Relaxed point defects in Y6PtCl10 (P-1)

Each is one defect in a periodic cell, named by the atoms that it adds and removes. Nearby atoms may have rearranged, and its site needn't be the most stable one. Unless it was free, the lattice is the bulk crystal's, which may come from another functional.

Pt in place of one Cl atom (Cl29Pt4Y18, charge -3), loosely relaxed in r2SCAN+rVV10:
51
Lattice="-3.6799 4.8163 7.941 5.9559 -3.5407 7.9308 11.363 8.3531 -0.0106" pbc="T T T"
Cl 4.649 4.602 1.364
Y 2.197 0.621 1.602
Y 10.252 7.354 2.1
Cl 1.447 2.935 2.588
Cl 4.67 0.874 2.891
Cl 12.536 7.414 3.657
Cl 9.151 5.867 4.154
Cl 5.751 3.863 4.858
Cl -1.238 3.873 5.055
Cl 9.271 1.679 5.695
Cl 2.08 1.763 5.702
Y 11.272 6.08 5.831
Y 4.454 6.108 5.866
Cl 5.504 0.021 6.145
Y 1.286 4.209 6.348
Y 8.029 3.941 6.577
Cl 10.038 8.542 6.564
Cl 3.349 8.54 6.734
Y 4.443 2.429 6.983
Y 11.381 2.508 7.061
Y 8.711 11.006 7.129
Cl 6.813 6.629 7.194
Cl 13.654 6.557 7.182
Cl -0.045 6.571 7.344
Pt 3.359 4.762 7.893
Pt 10.27 4.79 7.897
Pt 6.009 -3.324 7.999
Pt 6.611 2.557 8.598
Cl -0.185 3.074 8.564
Cl 13.828 3.194 8.601
Y 9.102 7.054 8.745
Y 5.305 -0.638 8.883
Y 2.477 7.057 8.914
Cl 2.99 0.899 9.026
Cl 7.815 9.603 9.287
Y 5.625 5.032 9.382
Y 12.309 5.454 9.477
Y 8.978 3.39 9.83
Y 2.325 3.372 9.915
Cl 11.21 7.771 10.224
Cl 4.66 7.572 10.264
Cl 14.84 6.081 10.726
Cl 7.896 5.823 10.898
Cl 4.445 3.844 11.605
Cl 11.387 3.963 11.589
Cl 1.279 2.044 12.14
Cl 8.098 2.385 12.31
Cl 9.12 8.646 13.008
Cl 12.488 6.835 13.672
Y 3.437 2.687 13.868
Y 11.572 9.267 14.379

Pt in place of one Cl atom (Cl29Pt4Y18, charge -2, atomic moments summing to 0.6 μB), loosely relaxed in r2SCAN+rVV10:
51
Lattice="-3.6799 4.8163 7.941 5.9559 -3.5407 7.9308 11.363 8.3531 -0.0106" pbc="T T T"
Cl 4.627 4.62 1.372
Y 2.15 0.618 1.602
Y 10.245 7.238 2.081
Cl 1.286 2.97 2.439
Cl 4.63 0.906 2.893
Cl 12.514 7.407 3.651
Cl 9.151 5.83 4.203
Cl 5.733 3.885 4.876
Cl -1.22 3.839 5.074
Cl 2.143 1.828 5.629
Cl 9.246 1.73 5.675
Y 11.294 6.091 5.847
Y 4.45 6.131 5.878
Cl 5.527 0.016 6.196
Y 1.283 4.231 6.367
Y 8.039 3.991 6.58
Cl 10.074 8.535 6.564
Cl 3.32 8.545 6.728
Y 4.447 2.469 6.99
Y 11.361 2.506 7.058
Y 8.723 10.951 7.111
Cl 6.825 6.621 7.226
Cl 13.727 6.557 7.221
Cl -0.086 6.567 7.344
Pt 3.365 4.789 7.913
Pt 10.28 4.807 7.914
Pt 5.984 -3.403 7.978
Pt 6.697 2.689 8.611
Cl -0.182 3.085 8.576
Cl 13.817 3.173 8.593
Y 5.117 -0.902 8.806
Y 9.143 7.089 8.771
Y 2.453 7.085 8.922
Cl 3.076 0.983 9.048
Cl 7.799 9.566 9.281
Y 5.608 5.112 9.416
Y 12.331 5.456 9.481
Y 2.3 3.432 9.939
Y 9.063 3.453 9.897
Cl 11.276 7.802 10.2
Cl 4.643 7.613 10.262
Cl 14.865 6.024 10.718
Cl 7.913 5.861 10.905
Cl 4.483 3.759 11.582
Cl 11.396 3.958 11.596
Cl 1.271 2.057 12.15
Cl 8.112 2.356 12.307
Cl 9.103 8.655 13.01
Cl 12.508 6.778 13.638
Y 3.433 2.633 13.858
Y 11.562 9.189 14.34

Pt in place of one Cl atom (Cl29Pt4Y18, charge -4, atomic moments summing to 1.8 μB), loosely relaxed in r2SCAN+rVV10:
51
Lattice="-3.6799 4.8163 7.941 5.9559 -3.5407 7.9308 11.363 8.3531 -0.0106" pbc="T T T"
Cl 4.702 4.601 1.335
Y 2.21 0.586 1.664
Y 10.203 7.354 2.144
Cl 1.713 2.944 2.725
Cl 4.716 0.832 2.865
Cl 8.565 9.196 3.165
Cl 12.5 7.393 3.707
Cl 9.171 5.659 4.151
Cl 5.72 3.926 4.715
Cl 9.409 1.695 5.554
Cl 1.98 1.709 5.843
Y 4.431 6.1 5.849
Y 11.23 6.089 5.856
Cl 5.123 -0.047 6.019
Y 1.254 4.206 6.337
Y 8.047 3.912 6.386
Cl 9.971 8.541 6.588
Cl 3.376 8.531 6.74
Y 4.459 2.457 6.847
Y 11.418 2.507 7.051
Y 8.658 11.095 7.144
Cl 6.796 6.646 7.161
Cl 13.538 6.615 7.271
Cl 0.012 6.521 7.382
Pt 3.363 4.731 7.871
Pt 10.209 4.745 7.881
Pt 5.997 -3.257 8.096
Pt 6.725 2.589 8.412
Cl -0.208 3.047 8.578
Cl 13.802 3.203 8.577
Y 5.814 -0.327 8.727
Y 9.059 7.024 8.733
Y 2.475 7.021 8.897
Cl 3.333 0.893 9.119
Y 5.673 4.974 9.327
Cl 7.783 9.621 9.27
Y 12.254 5.435 9.481
Y 8.976 3.322 9.846
Y 2.348 3.32 9.889
Cl 4.68 7.523 10.218
Cl 11.199 7.797 10.158
Cl 7.885 5.815 10.866
Cl 4.436 3.824 11.577
Cl 11.272 3.962 11.573
Cl 1.343 1.997 12.138
Cl 8.054 2.473 12.367
Cl 4.679 0.382 13.038
Cl 9.144 8.711 13.033
Cl 12.4 6.968 13.719
Y 3.435 2.883 13.983
Y 11.576 9.439 14.446

Cl in place of one Y atom (Cl31Pt3Y17, charge +2), loosely relaxed in r2SCAN+rVV10:
51
Lattice="-3.6799 4.8163 7.941 5.9559 -3.5407 7.9308 11.363 8.3531 -0.0106" pbc="T T T"
Pt 11.385 8.304 0.228
Y 2.203 0.734 1.872
Y 10.536 6.959 2.737
Cl 4.708 0.96 2.984
Cl 9.166 9.391 3.017
Cl 7.96 6.435 3.64
Cl 12.855 7.52 3.828
Cl 5.781 3.999 5.007
Cl 10.701 5.286 5.028
Cl -1.32 3.83 5.26
Cl 2.339 1.998 5.499
Cl 9.051 2.211 5.723
Cl 6.771 10.204 5.775
Y 8.287 4.774 5.885
Y 4.36 6.227 5.902
Y 1.251 4.245 6.35
Cl 5.784 0.051 6.607
Y 11.476 2.628 6.762
Cl 10.017 8.578 6.768
Y 4.451 2.572 6.998
Cl 6.824 6.686 7.31
Cl -0.181 6.564 7.418
Y 8.745 10.91 7.371
Cl 13.894 6.247 7.506
Pt 3.329 4.838 7.936
Pt 10.363 4.84 7.95
Cl 13.761 2.807 8.303
Cl 6.811 3.175 8.438
Cl -0.192 3.188 8.671
Y 4.869 -1.356 8.798
Y 2.275 7.13 8.875
Y 9.329 7.173 8.861
Cl 10.497 1.281 9.051
Cl 3.563 1.098 9.172
Y 5.405 5.424 9.513
Cl 7.869 9.461 9.525
Y 12.717 4.934 9.716
Y 9.107 3.464 9.808
Y 2.295 3.437 9.967
Cl 11.684 7.392 10.052
Cl 7.021 -0.481 10.154
Cl 4.461 7.808 10.239
Cl 7.894 5.772 10.729
Cl 4.481 3.852 11.633
Cl 10.932 4.264 11.623
Cl 8.147 2.212 12.152
Cl 1.3 2.078 12.262
Cl 9.516 8.012 12.784
Y 3.422 2.609 13.889
Y 11.521 8.93 14.297
Cl 8.846 4.917 14.483

Cl in place of one Y atom (Cl31Pt3Y17, charge -2), loosely relaxed in r2SCAN+rVV10:
51
Lattice="-3.6799 4.8163 7.941 5.9559 -3.5407 7.9308 11.363 8.3531 -0.0106" pbc="T T T"
Pt 11.398 8.342 0.133
Y 2.06 0.62 1.755
Y 10.294 7.061 2.289
Cl 4.603 1.004 2.985
Cl 12.509 7.492 3.739
Cl 8.222 6.276 4.023
Cl 5.731 3.897 5.027
Cl -1.216 3.845 5.134
Cl 10.799 4.798 5.202
Cl 9.04 1.843 5.685
Cl 2.245 1.919 5.667
Cl 6.744 10.144 5.788
Y 4.409 6.19 5.919
Y 8.319 4.47 6.023
Y 1.24 4.268 6.408
Cl 5.747 0.141 6.581
Y 11.403 2.611 6.724
Cl 3.043 8.47 6.664
Cl 10.122 8.559 6.651
Y 4.428 2.564 7.065
Y 8.801 10.865 7.219
Cl 6.794 6.619 7.324
Cl 13.865 6.467 7.37
Cl -0.166 6.569 7.391
Pt 10.293 4.82 7.949
Pt 3.333 4.848 7.969
Cl 6.814 3.146 8.445
Cl 13.825 3.028 8.545
Cl -0.143 3.121 8.664
Y 4.827 -1.278 8.824
Y 9.339 7.199 8.756
Y 2.25 7.137 8.883
Cl 10.477 1.183 9.127
Cl 3.526 1.174 9.284
Cl 7.835 9.48 9.44
Y 12.472 5.336 9.464
Y 5.429 5.426 9.521
Y 9.179 3.483 9.807
Y 2.254 3.521 10.024
Cl 11.619 7.805 10.021
Cl 7.045 -0.461 10.156
Cl 4.451 7.811 10.252
Cl 7.896 5.779 10.742
Cl 14.875 5.92 10.879
Cl 4.492 3.828 11.613
Cl 11.098 4.182 11.588
Cl 8.162 2.227 12.219
Cl 1.227 2.17 12.266
Cl 9.695 7.834 12.903
Y 3.38 2.57 13.938
Y 11.586 8.999 14.402

Cl in place of one Y atom (Cl31Pt3Y17, charge -4), loosely relaxed in r2SCAN+rVV10:
51
Lattice="-3.6799 4.8163 7.941 5.9559 -3.5407 7.9308 11.363 8.3531 -0.0106" pbc="T T T"
Pt 0.085 0.049 0.163
Cl 8.065 6.539 0.757
Cl 4.393 4.565 1.435
Y 2.094 0.646 1.776
Y 10.358 7.058 2.285
Cl 4.624 1.005 3.023
Cl 12.597 7.442 3.748
Cl 10.391 3.857 4.23
Cl 8.473 6.528 4.246
Cl -1.195 3.929 5.102
Cl 5.764 3.985 5.08
Cl 2.311 1.945 5.683
Cl 6.766 10.209 5.772
Y 4.402 6.249 5.945
Cl 8.763 1.662 6.04
Y 8.474 4.472 5.962
Y 11.278 2.666 6.445
Y 1.267 4.282 6.41
Cl 5.635 0.139 6.577
Cl 10.273 8.719 6.619
Cl 3.151 8.591 6.751
Y 4.494 2.639 7.111
Y 8.846 10.925 7.183
Cl 13.97 6.537 7.348
Cl -0.16 6.574 7.389
Cl 6.783 6.682 7.362
Pt 10.328 4.715 7.862
Pt 3.324 4.882 7.992
Y 9.399 7.088 8.599
Cl 6.717 3.137 8.657
Cl -0.113 3.159 8.677
Y 4.829 -1.25 8.873
Y 2.185 7.166 8.853
Cl 3.531 1.212 9.309
Y 12.458 5.26 9.335
Cl 7.965 9.522 9.298
Y 5.432 5.513 9.53
Y 9.212 3.446 9.829
Cl 11.645 7.759 9.939
Y 2.274 3.551 10.043
Cl 7.041 -0.45 10.238
Cl 4.264 7.818 10.292
Cl 7.924 5.755 10.739
Cl 14.88 5.95 10.867
Cl 4.484 3.901 11.634
Cl 11.218 4.051 11.602
Cl 1.258 2.159 12.272
Cl 8.098 2.355 12.307
Cl 9.758 8.033 12.883
Y 3.385 2.638 13.953
Y 11.591 9.035 14.481

Cl in place of one Y atom (Cl31Pt3Y17, charge +1, atomic moments summing to 0.7 μB), loosely relaxed in r2SCAN+rVV10:
51
Lattice="-3.6799 4.8163 7.941 5.9559 -3.5407 7.9308 11.363 8.3531 -0.0106" pbc="T T T"
Pt 11.376 8.28 0.223
Y 2.144 0.691 1.777
Y 10.588 6.995 2.642
Cl 4.651 1.008 2.962
Cl 9.129 9.428 3.068
Cl 8.008 6.431 3.633
Cl 12.883 7.5 3.798
Cl 5.776 3.988 5.038
Cl 10.73 5.202 5.018
Cl -1.276 3.831 5.209
Cl 2.322 1.978 5.562
Cl 9.022 2.201 5.701
Cl 6.738 10.129 5.81
Y 8.293 4.775 5.857
Y 4.362 6.239 5.92
Y 1.253 4.249 6.361
Cl 5.747 0.077 6.621
Y 11.468 2.693 6.684
Cl 10.086 8.49 6.75
Y 4.436 2.58 7.048
Cl 6.825 6.661 7.306
Y 8.784 10.845 7.295
Cl -0.192 6.563 7.392
Cl 13.881 6.267 7.525
Pt 10.349 4.84 7.945
Pt 3.318 4.865 7.957
Cl 13.704 2.807 8.293
Cl 6.775 3.159 8.51
Cl -0.149 3.143 8.639
Y 4.853 -1.319 8.856
Y 2.245 7.159 8.859
Y 9.402 7.164 8.888
Cl 10.482 1.316 8.987
Cl 3.516 1.142 9.23
Y 5.392 5.442 9.535
Cl 7.913 9.413 9.494
Y 12.743 4.958 9.706
Y 9.107 3.476 9.812
Y 2.269 3.49 10.003
Cl 7.06 -0.463 10.144
Cl 11.732 7.415 10.101
Cl 4.439 7.841 10.224
Cl 7.902 5.782 10.734
Cl 10.959 4.239 11.614
Cl 4.447 3.887 11.665
Cl 8.171 2.201 12.155
Cl 1.263 2.086 12.272
Cl 9.591 8.008 12.773
Y 3.36 2.56 13.935
Y 11.574 8.923 14.372
Cl 8.817 4.936 14.451

Cl in place of one Y atom (Cl31Pt3Y17, charge -1, atomic moments summing to 0.7 μB), loosely relaxed in r2SCAN+rVV10:
51
Lattice="-3.6799 4.8163 7.941 5.9559 -3.5407 7.9308 11.363 8.3531 -0.0106" pbc="T T T"
Pt 11.389 8.342 0.129
Y 2.064 0.605 1.754
Y 10.328 7.053 2.279
Cl 4.604 0.993 2.981
Cl 12.526 7.475 3.737
Cl 8.207 6.263 3.996
Cl 5.734 3.907 5.03
Cl -1.207 3.854 5.123
Cl 10.8 4.784 5.267
Cl 2.241 1.927 5.636
Cl 9.054 1.907 5.791
Cl 6.742 10.153 5.771
Y 4.395 6.195 5.916
Y 8.282 4.511 5.991
Y 1.248 4.271 6.395
Cl 5.755 0.15 6.591
Cl 3.041 8.476 6.663
Cl 10.087 8.529 6.67
Y 11.472 2.61 6.767
Y 4.395 2.557 7.059
Y 8.813 10.874 7.195
Cl 6.803 6.614 7.321
Cl 13.853 6.451 7.402
Cl -0.165 6.568 7.401
Pt 10.314 4.857 7.922
Pt 3.334 4.862 7.966
Cl 6.834 3.171 8.419
Cl 13.817 3.041 8.542
Cl -0.132 3.115 8.644
Y 4.842 -1.267 8.827
Y 9.276 7.196 8.762
Y 2.242 7.131 8.896
Cl 10.51 1.242 9.12
Cl 3.513 1.168 9.281
Cl 7.821 9.45 9.415
Y 12.5 5.327 9.493
Y 5.414 5.414 9.533
Y 9.173 3.498 9.804
Y 2.259 3.517 10.014
Cl 11.55 7.737 10.038
Cl 7.06 -0.472 10.158
Cl 4.448 7.792 10.281
Cl 7.905 5.781 10.752
Cl 14.868 5.877 10.87
Cl 4.48 3.858 11.63
Cl 11.116 4.163 11.562
Cl 1.236 2.158 12.241
Cl 8.17 2.25 12.192
Cl 9.684 7.805 12.905
Y 3.373 2.573 13.938
Y 11.606 9.008 14.374

Cl in place of one Y atom (Cl31Pt3Y17, charge -3, atomic moments summing to 0.6 μB), loosely relaxed in r2SCAN+rVV10:
51
Lattice="-3.6799 4.8163 7.941 5.9559 -3.5407 7.9308 11.363 8.3531 -0.0106" pbc="T T T"
Pt 0.081 0.038 0.148
Cl 8.059 6.574 0.765
Y 2.086 0.645 1.77
Y 10.374 7.068 2.281
Cl 4.616 1.016 3.011
Cl 12.6 7.457 3.754
Cl 8.448 6.516 4.236
Cl 10.414 3.884 4.292
Cl -1.178 3.93 5.112
Cl 5.754 3.971 5.073
Cl 2.307 1.951 5.678
Cl 6.785 10.216 5.771
Y 8.426 4.467 5.924
Y 4.417 6.254 5.942
Cl 8.722 1.685 6.027
Y 1.28 4.287 6.415
Y 11.242 2.596 6.465
Cl 5.635 0.144 6.579
Cl 10.235 8.653 6.641
Cl 3.156 8.579 6.738
Y 4.471 2.63 7.12
Y 8.874 10.921 7.184
Cl 13.932 6.498 7.376
Cl -0.148 6.58 7.39
Cl 6.792 6.673 7.367
Pt 10.296 4.704 7.876
Pt 3.343 4.902 7.987
Cl 6.742 3.154 8.627
Y 9.373 7.107 8.639
Cl -0.101 3.159 8.669
Y 4.853 -1.245 8.866
Y 2.199 7.171 8.866
Cl 10.377 1.102 9.215
Cl 3.525 1.204 9.313
Cl 7.945 9.509 9.313
Y 12.458 5.273 9.366
Y 5.431 5.5 9.547
Y 9.209 3.477 9.827
Y 2.281 3.56 10.036
Cl 11.615 7.746 9.977
Cl 7.057 -0.445 10.232
Cl 4.294 7.817 10.311
Cl 7.939 5.787 10.744
Cl 14.875 5.936 10.854
Cl 4.491 3.899 11.64
Cl 11.229 4.054 11.569
Cl 1.268 2.158 12.264
Cl 8.144 2.327 12.278
Cl 9.72 7.994 12.943
Y 3.392 2.645 13.956
Y 11.614 9.031 14.457

Cl in place of one Pt atom (Cl31Pt2Y18, charge +1), loosely relaxed in r2SCAN+rVV10:
51
Lattice="-3.6799 4.8163 7.941 5.9559 -3.5407 7.9308 11.363 8.3531 -0.0106" pbc="T T T"
Y 2.065 0.509 1.449
Y 10.297 7.095 1.965
Cl 1.068 2.822 2.237
Cl 4.424 0.882 2.854
Cl 12.459 7.475 3.541
Cl 5.473 7.419 3.662
Cl 9.27 5.827 4.196
Cl 5.769 3.845 5.03
Cl -1.323 3.83 5.071
Cl 9.244 1.876 5.613
Cl 2.22 1.777 5.68
Y 4.389 6.118 5.92
Y 11.437 6.203 5.868
Y 1.253 4.173 6.304
Y 8.266 4.265 6.296
Cl 5.909 0.085 6.618
Cl 3.153 8.492 6.639
Cl 10.071 8.576 6.57
Y 4.413 2.479 7.037
Y 11.412 2.556 6.991
Y 8.743 10.939 7.116
Cl -0.249 6.514 7.289
Cl 6.805 6.541 7.319
Cl 13.889 6.586 7.307
Pt 3.298 4.752 7.943
Pt 10.35 4.866 7.894
Cl -0.25 3.028 8.53
Cl 6.833 3.081 8.524
Cl 13.887 3.105 8.546
Y 4.898 -1.322 8.72
Y 2.221 7.058 8.847
Y 9.233 7.14 8.802
Cl 10.482 1.127 9.203
Cl 7.73 9.533 9.219
Cl 3.572 1.044 9.268
Y 5.375 5.36 9.548
Y 12.388 5.448 9.538
Y 9.251 3.507 9.919
Y 2.202 3.419 9.967
Cl 4.386 7.744 10.228
Cl 11.425 7.845 10.16
Cl 7.872 5.78 10.812
Cl 14.964 5.791 10.768
Cl 4.367 3.793 11.642
Cl 8.166 2.204 12.178
Cl 1.183 2.141 12.294
Cl 9.213 8.736 12.989
Cl 12.573 6.794 13.599
Y 3.343 2.524 13.872
Y 11.578 9.106 14.386
Cl 13.64 9.622 15.847

Cl in place of one Pt atom (Cl31Pt2Y18, charge -1), relaxed in r2SCAN+rVV10:
51
Lattice="-3.6799 4.8163 7.941 5.9559 -3.5407 7.9308 11.363 8.3531 -0.0106" pbc="T T T"
Cl 7.854 6.354 0.639
Y 2.168 0.45 1.305
Y 10.166 7.159 1.918
Cl 1.051 2.735 2.156
Cl 4.422 0.911 2.899
Cl 9.008 9.34 3.084
Cl 12.411 7.492 3.466
Cl 5.53 7.419 3.666
Cl 9.242 5.792 4.191
Cl 5.744 3.783 5.071
Cl 9.24 1.897 5.627
Cl 2.024 1.881 5.714
Y 11.456 6.192 5.802
Y 4.325 6.053 5.901
Y 8.275 4.29 6.346
Y 0.981 4.264 6.477
Cl 3.148 8.454 6.603
Cl 10.125 8.572 6.56
Cl 5.835 0.03 6.684
Y 4.259 2.451 7.027
Y 11.443 2.547 6.989
Cl 13.83 6.81 7.111
Y 8.903 11.053 7.083
Cl 6.791 6.529 7.305
Cl -3.672 4.814 7.938
Pt 10.406 4.866 7.879
Pt 3.237 4.757 7.975
Cl 6.852 3.094 8.545
Y 4.751 -1.429 8.772
Cl -0.183 2.802 8.754
Y 9.379 7.171 8.822
Y 2.202 7.076 8.866
Cl 7.813 9.592 9.168
Cl 3.523 1.049 9.291
Cl 10.502 1.172 9.255
Y 12.654 5.36 9.382
Y 5.37 5.333 9.505
Y 9.314 3.569 9.951
Y 2.19 3.43 10.052
Cl 11.612 7.74 10.142
Cl 4.407 7.727 10.226
Cl 7.899 5.841 10.781
Cl 4.407 3.83 11.66
Cl 8.109 2.208 12.187
Cl 1.241 2.128 12.388
Cl 4.638 0.281 12.764
Cl 9.227 8.712 12.96
Cl 12.606 6.89 13.692
Y 3.488 2.463 13.935
Y 11.487 9.171 14.547
Cl 5.794 3.281 15.214

Cl in place of one Pt atom (Cl31Pt2Y18, charge -3, atomic moments summing to 1.3 μB), loosely relaxed in r2SCAN+rVV10:
51
Lattice="-3.6799 4.8163 7.941 5.9559 -3.5407 7.9308 11.363 8.3531 -0.0106" pbc="T T T"
Cl 7.896 6.211 0.747
Y 10.183 7.145 1.902
Cl 1.093 2.668 2.119
Cl 4.427 0.906 3.024
Cl 9.024 9.328 3.066
Cl 12.429 7.501 3.439
Cl 5.522 7.4 3.703
Cl 9.286 5.77 4.183
Cl 5.728 3.758 5.095
Cl 9.336 1.938 5.606
Cl 1.934 1.93 5.695
Y 11.52 6.172 5.806
Y 4.282 6.038 5.89
Y 8.298 4.287 6.342
Cl 10.097 8.562 6.522
Y 0.867 4.3 6.628
Cl 3.124 8.443 6.609
Cl 5.848 0.073 6.677
Y 14.997 4.394 6.673
Y 4.171 2.432 7.004
Y 11.563 2.625 7.008
Cl 13.875 6.998 7.016
Y 8.887 11.044 7.094
Cl 6.757 6.506 7.287
Pt 10.391 4.889 7.876
Pt 3.249 4.738 7.974
Cl 6.876 3.113 8.55
Y 4.76 -1.424 8.74
Cl -0.237 2.617 8.828
Y 2.067 6.994 8.834
Y 9.466 7.198 8.841
Cl 10.511 1.176 9.232
Y -1.352 5.226 9.163
Y 12.791 5.319 9.201
Cl 7.785 9.554 9.157
Cl 3.55 1.055 9.315
Y 5.339 5.337 9.502
Y 2.117 3.442 10.031
Y 9.354 3.578 9.954
Cl 11.707 7.682 10.141
Cl 4.294 7.682 10.238
Cl 7.912 5.859 10.746
Cl 4.356 3.849 11.652
Cl 8.105 2.21 12.146
Cl 1.211 2.119 12.397
Cl 4.625 0.296 12.772
Cl 9.213 8.707 12.818
Cl 12.557 6.956 13.707
Y 3.457 2.478 13.933
Cl 5.744 3.41 15.087
Cl 2.28 1.271 15.86

Cl in place of one Pt atom (Cl31Pt2Y18, charge -2, atomic moments summing to 0.7 μB), loosely relaxed in r2SCAN+rVV10:
51
Lattice="-3.6799 4.8163 7.941 5.9559 -3.5407 7.9308 11.363 8.3531 -0.0106" pbc="T T T"
Cl 7.89 6.219 0.763
Y 2.092 0.438 1.273
Y 10.199 7.143 1.904
Cl 1.03 2.731 2.149
Cl 4.375 0.893 2.877
Cl 9.018 9.328 3.056
Cl 12.412 7.496 3.466
Cl 5.498 7.393 3.719
Cl 9.274 5.783 4.19
Cl 5.723 3.759 5.084
Cl 9.315 1.91 5.628
Cl 2.022 1.916 5.684
Y 11.492 6.171 5.813
Y 4.308 6.046 5.905
Y 8.3 4.281 6.336
Y 0.96 4.269 6.492
Cl 3.121 8.447 6.609
Cl 10.138 8.583 6.562
Cl 5.85 0.046 6.661
Y 14.921 4.37 6.658
Y 4.242 2.449 7.041
Y 11.534 2.622 7.016
Cl 13.869 6.972 7.024
Y 8.893 11.044 7.067
Cl 6.757 6.5 7.284
Pt 10.377 4.891 7.888
Pt 3.22 4.75 7.989
Cl 6.858 3.095 8.542
Y 4.759 -1.429 8.737
Cl -0.196 2.803 8.746
Y 2.175 7.067 8.871
Y 9.469 7.2 8.868
Cl 7.81 9.569 9.141
Cl 10.489 1.167 9.238
Y 12.765 5.321 9.217
Cl 3.562 1.062 9.317
Y 5.368 5.327 9.491
Y 9.346 3.575 9.955
Y 2.167 3.422 10.064
Cl 11.726 7.729 10.106
Cl 4.379 7.695 10.251
Cl 7.899 5.841 10.754
Cl 4.404 3.839 11.656
Cl 8.079 2.2 12.2
Cl 1.233 2.108 12.404
Cl 4.641 0.279 12.758
Cl 9.165 8.701 12.798
Cl 12.539 6.94 13.717
Y 3.505 2.464 13.927
Cl 5.788 3.274 15.226
Cl 13.554 9.598 15.748

Cl in place of one Pt atom (Cl31Pt2Y18, charge -4, atomic moments summing to 0.6 μB), loosely relaxed in r2SCAN+rVV10:
51
Lattice="-3.6799 4.8163 7.941 5.9559 -3.5407 7.9308 11.363 8.3531 -0.0106" pbc="T T T"
Cl 7.941 6.196 0.785
Y 10.209 7.151 1.897
Cl 1.08 2.672 2.132
Cl 4.401 0.908 3.029
Cl 9.024 9.324 3.044
Cl 12.438 7.49 3.455
Cl 5.464 7.382 3.766
Cl 9.333 5.768 4.188
Cl 5.695 3.753 5.097
Cl 9.393 1.957 5.605
Cl 1.933 1.955 5.693
Y 4.251 6.041 5.905
Y 11.602 6.09 5.858
Y 8.319 4.282 6.33
Cl 10.105 8.567 6.54
Y 0.839 4.307 6.636
Y 14.933 4.38 6.631
Cl 3.09 8.452 6.625
Cl 5.868 0.077 6.66
Y 4.172 2.43 7.018
Y 11.655 2.726 7.034
Cl 13.943 7.044 6.967
Y 8.898 11.031 7.094
Cl 6.712 6.495 7.269
Pt 10.326 4.918 7.922
Pt 3.22 4.728 7.981
Cl 6.849 3.108 8.545
Y 4.772 -1.442 8.714
Cl -0.248 2.617 8.842
Y 2.048 6.997 8.843
Y 9.515 7.233 8.896
Y 12.806 5.319 9.127
Cl 7.76 9.546 9.135
Y -1.395 5.222 9.165
Cl 3.577 1.054 9.328
Cl 10.535 1.179 9.258
Y 5.326 5.342 9.483
Y 2.102 3.448 10.043
Y 9.342 3.574 9.96
Cl 11.787 7.709 10.137
Cl 4.276 7.671 10.262
Cl 7.874 5.857 10.738
Cl 4.359 3.856 11.652
Cl 8.055 2.207 12.175
Cl 1.226 2.107 12.38
Cl 9.218 8.657 12.671
Cl 4.623 0.291 12.767
Cl 12.565 6.942 13.699
Y 3.472 2.476 13.931
Cl 5.733 3.418 15.105
Cl 13.613 9.602 15.795
